Relaxed surfaces of NiZr2Te4 (C2/m)

Miller indices refer to the conventional cell with roughly a = 14.3 Å, b = 8.3 Å, c = 7.0 Å, beta = 90.3°. A slab's termination, or an adsorbate's site, needn't be the most stable one. Unless it was free, the lattice is the bulk crystal's, which may come from another functional.

A (001) slab (4 Ni, 16 Te and 8 Zr atoms), relaxed in RPBE:
28
Lattice="8.2337 0 0 -4.0954 7.1429 0 0 0 25.7639" pbc="T T F"
Te 3.147 0.617 6.438
Te 5.169 4.106 6.438
Te 1.036 4.17 6.404
Te 7.223 0.586 6.523
Ni -2.975 6.494 7.428
Zr 1.11 1.901 8.273
Zr 5.014 1.866 8.279
Zr 3.041 5.235 8.273
Zr -0.863 5.27 8.27
Ni 7.126 0.642 9.118
Te -3.072 6.55 10.022
Te -1.018 3.03 10.11
Te 3.113 2.967 10.142
Te 1.004 6.519 10.11
Te 0.916 4.24 15.622
Te 3.025 0.687 15.654
Te 7.1 0.657 15.742
Te 5.047 4.177 15.654
Ni -3.097 6.565 16.646
Zr 4.892 1.936 17.494
Zr 0.988 1.972 17.491
Zr -0.985 5.341 17.485
Zr 2.919 5.305 17.491
Ni 7.003 0.713 18.336
Te -3.194 6.621 19.241
Te -1.14 3.101 19.326
Te 0.881 6.59 19.326
Te 2.992 3.037 19.36

A (001) slab with H added as an adsorbate (1 H, 4 Ni, 16 Te and 8 Zr atoms), relaxed in RPBE with the first 14 atoms held:
29
Lattice="8.2337 0 0 -4.0954 7.1429 0 0 0 25.7639" pbc="T T F"
Te 3.147 0.617 5.188
Te 5.169 4.106 5.188
Te 1.036 4.17 5.154
Te 7.223 0.586 5.273
Ni -2.975 6.494 6.178
Zr 1.11 1.901 7.023
Zr 5.014 1.866 7.029
Zr 3.041 5.235 7.023
Zr -0.863 5.27 7.02
Ni 7.126 0.642 7.868
Te -3.072 6.55 8.772
Te -1.018 3.03 8.86
Te 3.113 2.967 8.892
Te 1.004 6.519 8.86
Te 0.94 4.031 14.232
Te 2.956 0.456 14.335
Te 7.021 0.409 14.423
Te 5.062 4.004 14.352
Ni -3.185 6.415 15.465
Zr 4.98 1.634 16.141
Zr 1.041 1.861 16.101
Zr -0.984 5.13 16.108
Zr 2.903 5.025 16.184
Ni 7.329 0.469 17.123
H 0.278 1.038 17.961
Te 2.949 2.706 18.018
Te -1.306 2.933 17.993
Te -3.126 5.962 18.048
Te 0.997 6.407 17.977

A (001) slab with H added as an adsorbate (1 H, 4 Ni, 16 Te and 8 Zr atoms), relaxed in RPBE with the first 14 atoms held:
29
Lattice="8.2337 0 0 -4.0954 7.1429 0 0 0 25.7639" pbc="T T F"
Te 3.147 0.617 5.188
Te 5.169 4.106 5.188
Te 1.036 4.17 5.154
Te 7.223 0.586 5.273
Ni -2.975 6.494 6.178
Zr 1.11 1.901 7.023
Zr 5.014 1.866 7.029
Zr 3.041 5.235 7.023
Zr -0.863 5.27 7.02
Ni 7.126 0.642 7.868
Te -3.072 6.55 8.772
Te -1.018 3.03 8.86
Te 3.113 2.967 8.892
Te 1.004 6.519 8.86
Te 7.5 0.425 14.378
Te 1.363 3.98 14.394
Te 3.442 0.359 14.467
Te 5.539 3.978 14.467
Ni -2.778 6.379 15.49
Zr 5.424 1.628 16.223
Zr 1.506 1.773 16.255
Zr 3.349 4.955 16.255
Zr -0.543 5.085 16.359
Ni 7.621 0.355 16.937
Te -0.648 2.674 18.1
Te 3.503 2.741 18.137
Te -2.729 6.351 18.09
Te 1.496 6.375 18.1
H -0.549 5.088 18.229

A (001) slab with H added as an adsorbate (1 H, 4 Ni, 16 Te and 8 Zr atoms), relaxed in RPBE with the first 14 atoms held:
29
Lattice="8.2337 0 0 -4.0954 7.1429 0 0 0 25.7639" pbc="T T F"
Te 3.147 0.617 5.188
Te 5.169 4.106 5.188
Te 1.036 4.17 5.154
Te 7.223 0.586 5.273
Ni -2.975 6.494 6.178
Zr 1.11 1.901 7.023
Zr 5.014 1.866 7.029
Zr 3.041 5.235 7.023
Zr -0.863 5.27 7.02
Ni 7.126 0.642 7.868
Te -3.072 6.55 8.772
Te -1.018 3.03 8.86
Te 3.113 2.967 8.892
Te 1.004 6.519 8.86
Te 1.041 4.534 14.216
Te 3.081 0.877 14.312
Te 7.137 0.88 14.318
Te 5.173 4.486 14.362
Ni -3.079 6.876 15.456
Zr 1.113 2.329 16.023
Zr 5.129 2.11 16.095
Zr -0.868 5.616 16.135
Zr 3.008 5.452 16.188
Ni 7.347 0.878 16.953
Te -1.02 3.279 17.936
H 4.173 5.234 17.947
Te 3.055 3.089 18.001
Te 1.101 6.857 17.968
Te -2.963 6.781 18.054

A (001) slab with H added as an adsorbate (1 H, 4 Ni, 16 Te and 8 Zr atoms), relaxed in RPBE with the first 14 atoms held:
29
Lattice="8.2337 0 0 -4.0954 7.1429 0 0 0 25.7639" pbc="T T F"
Te 3.147 0.617 5.188
Te 5.169 4.106 5.188
Te 1.036 4.17 5.154
Te 7.223 0.586 5.273
Ni -2.975 6.494 6.178
Zr 1.11 1.901 7.023
Zr 5.014 1.866 7.029
Zr 3.041 5.235 7.023
Zr -0.863 5.27 7.02
Ni 7.126 0.642 7.868
Te -3.072 6.55 8.772
Te -1.018 3.03 8.86
Te 3.113 2.967 8.892
Te 1.004 6.519 8.86
Te 0.4 4.538 13.978
Te 2.523 0.947 14.289
Te 6.64 0.923 14.34
Te 4.572 4.484 14.289
Ni -3.607 6.86 15.359
Zr 4.489 2.169 16.072
Zr 0.583 2.454 16.09
Zr 2.299 5.417 16.09
Zr -1.409 5.587 16.053
H 0.722 4.352 16.63
Ni 6.719 0.878 16.902
Te -1.611 3.272 17.909
Te -3.547 6.825 17.897
Te 0.498 6.913 17.909
Te 2.688 3.213 18.034

A (001) slab (4 Ni, 16 Te and 8 Zr atoms), relaxed in RPBE with the first 14 atoms held:
28
Lattice="8.2337 0 0 -4.0954 7.1429 0 0 0 25.7639" pbc="T T F"
Te 3.147 0.617 5.188
Te 5.169 4.106 5.188
Te 1.036 4.17 5.154
Te 7.223 0.586 5.273
Ni -2.975 6.494 6.178
Zr 1.11 1.901 7.023
Zr 5.014 1.866 7.029
Zr 3.041 5.235 7.023
Zr -0.863 5.27 7.02
Ni 7.126 0.642 7.868
Te -3.072 6.55 8.772
Te -1.018 3.03 8.86
Te 3.113 2.967 8.892
Te 1.004 6.519 8.86
Te 3.726 0.674 14.321
Te 1.621 4.227 14.287
Te 5.749 4.166 14.323
Te 7.799 0.645 14.409
Ni -2.397 6.554 15.31
Zr 5.597 1.919 16.167
Zr 1.694 1.962 16.159
Zr -0.286 5.325 16.152
Zr 3.621 5.289 16.157
Ni 7.712 0.699 17.006
Te -2.484 6.607 17.907
Te 3.695 3.025 18.03
Te -0.437 3.086 17.996
Te 1.588 6.578 17.992

A (001) slab with CO added as an adsorbate (1 C, 4 Ni, 1 O, 16 Te and 8 Zr atoms), relaxed in RPBE with the first 14 atoms held:
30
Lattice="8.2337 0 0 -4.0954 7.1429 0 0 0 25.7639" pbc="T T F"
Te 3.147 0.617 5.188
Te 5.169 4.106 5.188
Te 1.036 4.17 5.154
Te 7.223 0.586 5.273
Ni -2.975 6.494 6.178
Zr 1.11 1.901 7.023
Zr 5.014 1.866 7.029
Zr 3.041 5.235 7.023
Zr -0.863 5.27 7.02
Ni 7.126 0.642 7.868
Te -3.072 6.55 8.772
Te -1.018 3.03 8.86
Te 3.113 2.967 8.892
Te 1.004 6.519 8.86
Te 1.032 4.201 14.299
Te 3.048 0.74 14.351
Te 7.089 0.691 14.368
Te 5.037 4.168 14.359
Ni -3.125 6.607 15.239
Zr -0.967 5.361 15.956
Zr 5.133 1.816 16.243
Zr 0.893 1.936 16.242
Zr 2.925 5.448 16.244
Te -3.128 6.608 17.852
Te 3.015 3.051 17.952
Te -1.141 3.2 17.96
Te 0.819 6.576 17.965
Ni 7.062 0.705 18.451
C 7.125 0.666 20.249
O 7.149 0.654 21.405

A (001) slab with CO added as an adsorbate (1 C, 4 Ni, 1 O, 16 Te and 8 Zr atoms), relaxed in RPBE with the first 14 atoms held:
30
Lattice="8.2337 0 0 -4.0954 7.1429 0 0 0 25.7639" pbc="T T F"
Te 3.147 0.617 5.188
Te 5.169 4.106 5.188
Te 1.036 4.17 5.154
Te 7.223 0.586 5.273
Ni -2.975 6.494 6.178
Zr 1.11 1.901 7.023
Zr 5.014 1.866 7.029
Zr 3.041 5.235 7.023
Zr -0.863 5.27 7.02
Ni 7.126 0.642 7.868
Te -3.072 6.55 8.772
Te -1.018 3.03 8.86
Te 3.113 2.967 8.892
Te 1.004 6.519 8.86
Te 0.836 4.191 14.14
Te 2.944 0.636 14.174
Te 4.969 4.13 14.174
Te 7.016 0.611 14.258
Ni -3.185 6.52 15.163
Zr 0.913 1.927 16.01
Zr 4.819 1.884 16.012
Zr -1.069 5.294 16.007
Zr 2.838 5.251 16.009
Ni 6.934 0.658 16.856
Te -1.218 3.047 17.846
Te 0.806 6.542 17.846
Te -3.266 6.568 17.761
Te 2.914 2.988 17.88
O 2.239 0.825 21.927
C 3.218 0.82 22.511
